Relaxed surfaces of Er3Zn4Si4 (C2/m)

Miller indices refer to the conventional cell with roughly a = 7.1 Å, b = 4.1 Å, c = 13.8 Å, beta = 93.7°. A slab's termination, or an adsorbate's site, needn't be the most stable one. Unless it was free, the lattice is the bulk crystal's, which may come from another functional.

A (001) slab (3 Er, 4 Si and 4 Zn atoms), relaxed in PBEsol:
11
Lattice="4.1012 0 0 -2.0506 3.5675 0 0 0 26.9184" pbc="T T F"
Zn 0 2.378 7.903
Si 2.051 1.187 8.162
Er 2.051 3.565 9.671
Zn 2.051 1.188 11.532
Si 0 2.379 11.643
Er 0 0 13.459
Si 2.051 1.188 15.275
Zn 0 2.38 15.386
Er 0 0.003 17.247
Si 0 2.381 18.757
Zn 2.051 1.19 19.015
